Relaxed structures from a DFT study of these cases:
- a Ga dangling bond (backed by two As and one O) with added F near the interface of Al2O3 on cation-terminated In0.5Ga0.5As(001)
- a Ga dangling bond (backed by two As and one O) near the interface of Al2O3 on cation-terminated In0.5Ga0.5As(001)

They can include metastable forms and reference structures, such as a clean host or a free molecule. Learned potentials proposed many of the starting structures, and made any amorphous part.

A periodic cell (Al58As48FGa28HIn28O98), relaxed in r2SCAN:
262
Lattice="11.849 0 0 0 11.7451 0 0.4268 0.5867 31.418" pbc="T T T"
In 0.456 0.12 0.027
Ga 9.098 3.132 0.107
O 7.858 10.592 0.129
In 11.429 6.612 0.275
In 6.108 0.087 0.417
Ga 2.571 3.304 0.383
Ga 2.914 9.182 0.848
Ga 8.961 9.275 0.836
As 4.397 4.7 1.449
As 7.649 1.8 1.65
As 10.261 4.713 1.665
As 7.53 7.456 1.745
As 1.554 7.474 1.816
As 1.616 1.621 1.882
As 10.548 10.774 1.872
As 4.43 10.642 1.998
In 5.93 3.249 3.065
Ga 3.089 6.052 3.148
Ga 9.019 0.351 3.215
In 11.864 3.219 3.164
Ga 8.887 6.072 3.244
In 5.996 8.965 3.273
In 0.082 9.115 3.31
Ga 3.022 0.334 3.413
As 1.693 4.631 4.634
As 7.639 10.532 4.622
As 4.47 1.8 4.722
As 10.292 1.817 4.731
As 7.52 4.624 4.686
As 4.336 7.563 4.699
As 10.303 7.57 4.673
As 1.69 10.535 4.796
In 6.046 0.241 6.135
In 0.102 6.129 6.12
Ga 8.966 9.073 6.132
In 11.899 0.304 6.172
Ga 3.049 3.22 6.163
Ga 8.916 3.224 6.19
In 5.983 6.136 6.165
Ga 3.036 9.057 6.215
As 1.681 1.756 7.629
As 4.395 4.676 7.645
As 10.33 4.682 7.614
As 1.661 7.594 7.648
As 7.591 7.627 7.614
As 4.428 10.544 7.627
As 10.314 10.542 7.617
As 7.594 1.724 7.652
Ga 3.049 0.274 9.081
Ga 8.972 0.261 9.105
In 6.001 3.211 9.112
In 11.92 3.213 9.106
Ga 3.039 6.138 9.101
Ga 8.977 6.163 9.069
In 6.004 9.081 9.119
In 11.905 9.08 9.098
As 7.62 4.706 10.55
As 1.66 10.562 10.542
As 4.402 1.741 10.567
As 10.342 1.723 10.579
As 1.658 4.708 10.567
As 4.416 7.579 10.573
As 10.335 7.591 10.578
As 7.613 10.544 10.579
In 6.05 0.316 12.035
Ga 3.029 3.237 11.996
Ga 8.991 3.243 12.01
Ga 3.006 9.054 11.968
Ga 8.963 9.051 12.032
In 11.939 0.264 12.077
In 6.048 6.155 12.078
In 11.938 6.155 12.095
As 4.396 10.517 13.359
As 1.657 1.834 13.486
As 7.633 1.83 13.493
As 4.415 4.664 13.487
As 10.317 10.496 13.5
As 10.36 4.651 13.553
As 7.655 7.602 13.58
As 1.669 7.664 13.552
Ga 3.08 0.291 14.749
Ga 9 0.311 14.891
Ga 3.061 6.14 14.932
In 5.996 9.16 14.9
In 5.974 3.212 15.016
In 11.939 3.233 15.116
Ga 9.024 6.084 15.07
In 11.814 9.012 15.075
As 1.617 10.726 16.211
As 4.507 1.484 16.335
As 7.471 10.79 16.308
As 4.509 7.582 16.379
As 10.381 1.592 16.503
As 7.652 4.562 16.531
As 1.781 4.733 16.489
As 10.39 7.456 16.687
Ga 2.92 9.083 17.407
Ga 8.778 9.145 17.5
Ga 3.089 2.934 17.627
In 6.435 6.476 17.794
In 0.447 0.505 18.034
Ga 8.896 2.842 18.005
O 1.546 8.034 18.15
In 6.104 0.422 18.291
In 0.518 6.217 18.312
O 7.397 8.197 18.39
O 1.639 2.152 18.582
O 7.877 1.519 18.93
O 4.362 3.357 18.935
H 9.668 3.733 19.013
O 2.844 10.055 19.086
O 8.781 10.199 19.122
O 3.398 6.048 19.502
O 4.36 0.732 19.604
Al 1.385 9.019 19.586
O 5.759 10.284 19.674
O 0.758 4.652 19.764
Al 4.61 4.865 19.778
O 6.1 5.861 19.785
Al 7.254 9.332 19.761
O 11.534 9.367 19.829
O 11.708 11.792 19.971
Al 1.186 2.984 20.071
Al 10.231 10.677 20.133
Al 4.072 10.818 20.15
O 11.83 6.988 20.468
Al 4.408 2.275 20.581
Al 8.057 1.501 20.752
O 11.507 2.53 20.826
O 6.314 2.228 20.899
O 2.306 8.35 20.942
Al 3.138 6.841 20.988
O 9.622 0.519 21.121
O 2.638 2.96 21.084
O 7.241 8.24 21.193
Al 0.501 5.541 21.25
Al 11.051 8.371 21.335
O 4.795 4.051 21.365
Al 6.242 6.744 21.354
O 9.637 9.57 21.411
O 8.613 3.123 21.501
Al 11.478 0.88 21.654
O 3.243 10.646 21.805
Al 6.753 3.716 21.907
O 7.389 11.951 21.919
Al 10.341 3.31 21.954
O 2.167 5.689 21.987
O 4.594 6.963 21.974
O 4.341 1.232 22.183
O 11.006 4.934 22.238
O 1.305 0.95 22.409
Al 3.111 4.106 22.433
O 6.972 5.467 22.35
O 9.947 7.419 22.471
Al 8.543 8.581 22.493
O 0.386 9.082 22.519
Al 2.204 9.276 22.465
Al 6.026 1.117 22.607
Al 9.024 11.522 22.812
Al 2.924 12.124 22.851
O 10.909 11.468 23.04
O 11.066 2.333 23.255
O 6.566 2.724 23.358
Al 10.329 6.058 23.495
O 1.658 3.771 23.614
O 2.926 8.125 23.63
O 4.206 4.785 23.679
O 8.598 9.989 23.669
Al 1.108 2.081 23.82
Al 3.852 6.587 23.793
O 7.653 7.71 23.826
Al 11.856 10.249 23.819
O 8.881 1.198 23.952
Al 7.318 6.012 24.038
O 1.843 10.361 24.065
O 8.995 5.197 24.232
O 6.211 0.48 24.364
O 2.843 1.302 24.397
O 11.808 6.381 24.442
Al 7.37 1.798 24.603
Al 1.24 5.129 24.74
O 5.332 6.83 24.719
Al 10.368 1.695 24.905
Al 2.452 9.007 25.095
Al 8.221 8.959 25.093
Al 5.078 4.683 25.228
O 6.843 4.807 25.242
O 11.07 9.575 25.237
O 12.149 1.496 25.27
O 2.687 5.964 25.255
O 6.398 9.558 25.381
O 9.522 7.577 25.544
Al 8.577 4.158 25.7
Al 11.453 7.791 25.704
O 10.278 3.379 25.774
Al 6.104 11.237 25.831
Al 3.725 1.493 25.943
O 4.647 3.069 25.943
Al 5.442 8.173 25.884
O 7.864 2.54 26.073
O 1.294 8.338 26.212
O 3.778 8.773 26.212
O 9.789 0.511 26.264
O 1.09 4.325 26.325
O 4.6 11.795 26.535
O 8.638 9.708 26.692
Al 10.331 10.527 26.696
Al 0.816 1.088 26.884
O 4.587 5.392 26.896
Al 2.68 5.125 27.039
O 11.186 6.586 27.049
Al 9.422 6.662 27.047
Al 11.459 3.682 27.083
O 6.615 7.491 27.076
O 12.143 11.21 27.065
O 2.459 1.541 27.21
O 8.774 5.049 27.25
O 6.987 12.046 27.174
Al 8.488 1.275 27.351
Al 2.645 8.119 27.596
Al 4.92 3.686 27.713
O 11.571 2.094 27.877
O 1.962 6.476 27.987
Al 7.669 8.847 28.027
Al 5.643 6.35 28.121
O 10.866 9.46 28.202
O 3.189 3.865 28.257
Al 5.455 12.114 28.326
O 5.004 2.093 28.363
Al 12.151 6.223 28.445
O 4.207 7.581 28.407
O 6.1 9.725 28.449
O 8.855 2.661 28.537
O 6.323 4.635 28.467
O 8.902 7.469 28.461
Al 0.398 10.437 28.615
Al 8.06 4.219 28.708
O 11.768 4.517 28.685
O 2.008 9.561 28.679
O 9.248 12.043 28.8
Al 3.203 2.039 28.909
Al 10.544 1.438 29.209
O 3.788 11.945 29.197
Al 5.226 8.584 29.433
Al 10.028 8.485 29.45
O 8.475 9.505 29.517
O 6.221 7.131 29.741
O 11.474 7.203 29.677
O 11.732 11.774 29.715
Al 3.067 10.511 29.758
Al 8.092 11.159 29.78
O 6.554 12.052 29.805
O 1.678 2.125 29.913
Al 0.626 3.534 30.01
O 8.355 4.749 30.428
O 10.882 2.687 30.574
F 4.038 2.839 30.649
O 4.205 9.397 30.587
O 1.488 4.645 31.063
O 10.457 8.803 31.186
O 2.148 10.793 31.235
In 6.992 6.214 31.405

A periodic cell (Al58As48FGa28HIn28O98), relaxed in HSE06:
262
Lattice="11.849 0 0 0 11.7451 0 0.4268 0.5867 31.418" pbc="T T T"
In 0.472 0.112 0.031
Ga 9.082 3.13 0.091
O 7.839 10.575 0.12
In 11.407 6.613 0.275
In 6.11 0.07 0.423
Ga 2.568 3.3 0.386
Ga 2.913 9.175 0.83
Ga 8.944 9.264 0.826
As 4.397 4.69 1.466
As 7.64 1.792 1.649
As 10.256 4.705 1.66
As 7.516 7.445 1.752
As 1.54 7.475 1.81
As 1.608 1.619 1.886
As 10.543 10.761 1.861
As 4.431 10.627 1.999
In 5.931 3.238 3.072
Ga 3.08 6.053 3.148
Ga 9.017 0.345 3.21
In 11.855 3.216 3.164
Ga 8.886 6.064 3.245
In 5.991 8.956 3.28
In 0.076 9.113 3.308
Ga 3.019 0.325 3.411
As 1.682 4.628 4.632
As 7.632 10.526 4.622
As 4.47 1.792 4.723
As 10.292 1.81 4.73
As 7.514 4.617 4.688
As 4.333 7.556 4.702
As 10.304 7.566 4.673
As 1.681 10.53 4.796
In 6.044 0.235 6.135
In 0.098 6.125 6.12
Ga 8.963 9.068 6.132
In 11.896 0.3 6.171
Ga 3.044 3.215 6.161
Ga 8.913 3.217 6.191
In 5.979 6.129 6.165
Ga 3.031 9.052 6.216
As 1.673 1.752 7.629
As 4.395 4.67 7.645
As 10.332 4.678 7.614
As 1.653 7.589 7.649
As 7.583 7.621 7.614
As 4.428 10.539 7.627
As 10.315 10.538 7.617
As 7.586 1.719 7.653
Ga 3.046 0.27 9.081
Ga 8.97 0.256 9.106
In 5.997 3.206 9.112
In 11.917 3.21 9.106
Ga 3.037 6.134 9.103
Ga 8.974 6.158 9.07
In 6.002 9.077 9.117
In 11.903 9.077 9.098
As 1.654 10.558 10.544
As 4.403 1.737 10.568
As 10.344 1.72 10.579
As 1.651 4.703 10.568
As 7.612 4.7 10.551
As 4.418 7.576 10.574
As 10.336 7.589 10.577
As 7.605 10.539 10.579
In 6.046 0.311 12.034
Ga 3.027 3.231 11.998
Ga 8.988 3.237 12.011
Ga 8.96 9.047 12.033
Ga 3.005 9.051 11.972
In 11.939 0.263 12.076
In 6.046 6.151 12.078
In 11.937 6.155 12.091
As 4.397 10.518 13.364
As 1.653 1.827 13.491
As 7.625 1.822 13.494
As 4.416 4.662 13.486
As 10.361 4.652 13.548
As 10.319 10.496 13.498
As 7.649 7.598 13.581
As 1.664 7.66 13.553
Ga 3.079 0.287 14.763
Ga 8.996 0.306 14.894
Ga 3.061 6.136 14.934
In 5.995 9.159 14.899
In 5.972 3.211 15.012
In 11.937 3.237 15.106
Ga 9.024 6.082 15.069
In 11.816 9.018 15.069
As 1.608 10.724 16.225
As 4.516 1.487 16.343
As 7.468 10.779 16.315
As 4.511 7.582 16.377
As 10.379 1.605 16.495
As 7.644 4.564 16.527
As 1.775 4.726 16.491
As 10.4 7.454 16.678
Ga 2.916 9.076 17.415
Ga 8.779 9.128 17.504
Ga 3.088 2.931 17.641
In 6.429 6.472 17.799
In 0.432 0.523 18.026
Ga 8.881 2.84 18.007
O 1.548 8.026 18.163
In 6.109 0.413 18.291
In 0.52 6.215 18.31
O 7.395 8.185 18.391
O 1.636 2.151 18.59
O 7.867 1.514 18.935
O 4.358 3.355 18.948
H 9.652 3.736 19.016
O 2.857 10.042 19.092
O 8.789 10.178 19.123
O 3.4 6.04 19.516
O 4.378 0.726 19.609
Al 1.395 9.011 19.597
O 5.769 10.282 19.676
O 0.751 4.649 19.764
Al 4.607 4.858 19.795
O 6.094 5.856 19.784
Al 7.258 9.32 19.76
O 11.553 9.371 19.85
O 11.69 11.796 19.95
Al 1.19 2.985 20.079
Al 10.234 10.666 20.137
Al 4.082 10.815 20.153
O 11.832 6.984 20.466
Al 4.416 2.272 20.588
Al 8.06 1.499 20.758
O 11.513 2.525 20.834
O 6.319 2.23 20.907
Al 3.139 6.834 20.998
O 2.315 8.345 20.95
O 9.621 0.51 21.121
O 2.641 2.961 21.09
Al 0.498 5.538 21.249
O 7.242 8.229 21.191
Al 11.06 8.366 21.34
O 4.799 4.044 21.376
Al 6.243 6.734 21.353
O 9.64 9.553 21.406
O 8.62 3.117 21.503
Al 11.479 0.87 21.644
O 3.244 10.648 21.805
Al 6.76 3.709 21.913
O 7.396 11.958 21.928
Al 10.347 3.303 21.958
O 2.162 5.684 21.989
O 4.598 6.955 21.976
O 4.35 1.225 22.186
O 11.007 4.93 22.24
O 6.979 5.461 22.347
O 1.305 0.949 22.407
Al 3.11 4.108 22.437
O 9.952 7.412 22.471
Al 8.548 8.57 22.489
O 0.394 9.069 22.525
Al 2.209 9.276 22.466
Al 6.035 1.118 22.613
Al 9.033 11.518 22.81
Al 2.926 12.128 22.847
O 10.919 11.456 23.022
O 11.068 2.334 23.262
O 6.582 2.717 23.36
Al 10.333 6.055 23.498
O 1.661 3.769 23.617
O 2.933 8.124 23.625
O 4.205 4.792 23.68
O 8.603 9.981 23.658
Al 1.103 2.08 23.815
Al 3.855 6.589 23.794
O 7.655 7.707 23.826
Al 11.862 10.242 23.813
O 8.901 1.184 23.957
Al 7.331 6.006 24.032
O 1.846 10.352 24.06
O 9 5.198 24.236
O 6.227 0.48 24.37
O 2.843 1.3 24.394
O 11.808 6.377 24.445
Al 7.391 1.79 24.596
Al 1.243 5.129 24.738
O 5.326 6.833 24.728
Al 10.369 1.707 24.919
Al 2.453 9 25.087
Al 8.226 8.96 25.087
Al 5.076 4.704 25.23
O 6.843 4.813 25.236
O 11.079 9.579 25.236
O 12.149 1.506 25.27
O 2.687 5.964 25.253
O 6.403 9.565 25.389
O 9.528 7.582 25.54
Al 8.578 4.164 25.708
Al 11.455 7.793 25.702
O 10.281 3.39 25.785
Al 6.117 11.246 25.842
Al 3.728 1.506 25.94
O 4.637 3.089 25.943
Al 5.444 8.18 25.888
O 7.878 2.542 26.057
O 1.297 8.338 26.205
O 3.778 8.782 26.203
O 9.794 0.522 26.28
O 1.088 4.337 26.324
O 4.616 11.82 26.536
O 8.648 9.715 26.68
Al 10.338 10.534 26.691
Al 0.816 1.098 26.88
O 4.581 5.404 26.898
Al 2.676 5.135 27.034
Al 9.422 6.674 27.045
Al 11.464 3.691 27.088
O 11.184 6.598 27.051
O 6.615 7.5 27.079
O 12.145 11.222 27.061
O 2.459 1.545 27.202
O 8.763 5.068 27.249
O 6.996 12.059 27.186
Al 8.495 1.298 27.362
Al 2.648 8.128 27.586
Al 4.907 3.703 27.708
O 11.577 2.103 27.88
O 1.964 6.488 27.983
Al 7.679 8.859 28.019
Al 5.639 6.362 28.12
O 3.179 3.874 28.249
O 10.876 9.473 28.197
Al 5.458 12.145 28.326
O 4.995 2.115 28.363
Al 12.155 6.232 28.443
O 4.21 7.596 28.394
O 8.821 2.688 28.526
O 6.308 4.652 28.463
O 8.906 7.484 28.456
O 6.118 9.726 28.455
Al 0.409 10.444 28.604
Al 8.041 4.239 28.706
O 11.776 4.526 28.685
O 2.016 9.575 28.666
O 9.249 12.077 28.822
Al 3.197 2.048 28.896
Al 10.579 1.424 29.217
O 3.793 11.955 29.184
Al 10.034 8.496 29.441
Al 5.232 8.589 29.422
O 8.493 9.527 29.495
O 6.203 7.129 29.749
O 11.487 7.215 29.677
Al 3.078 10.521 29.743
O 11.751 11.773 29.715
Al 8.082 11.171 29.768
O 6.548 12.067 29.811
O 1.677 2.124 29.909
Al 0.627 3.534 30.007
O 8.328 4.756 30.434
O 10.875 2.693 30.562
O 4.206 9.402 30.572
F 4.035 2.851 30.652
O 1.487 4.633 31.067
O 10.437 8.785 31.184
O 2.162 10.799 31.22
In 6.964 6.215 31.412
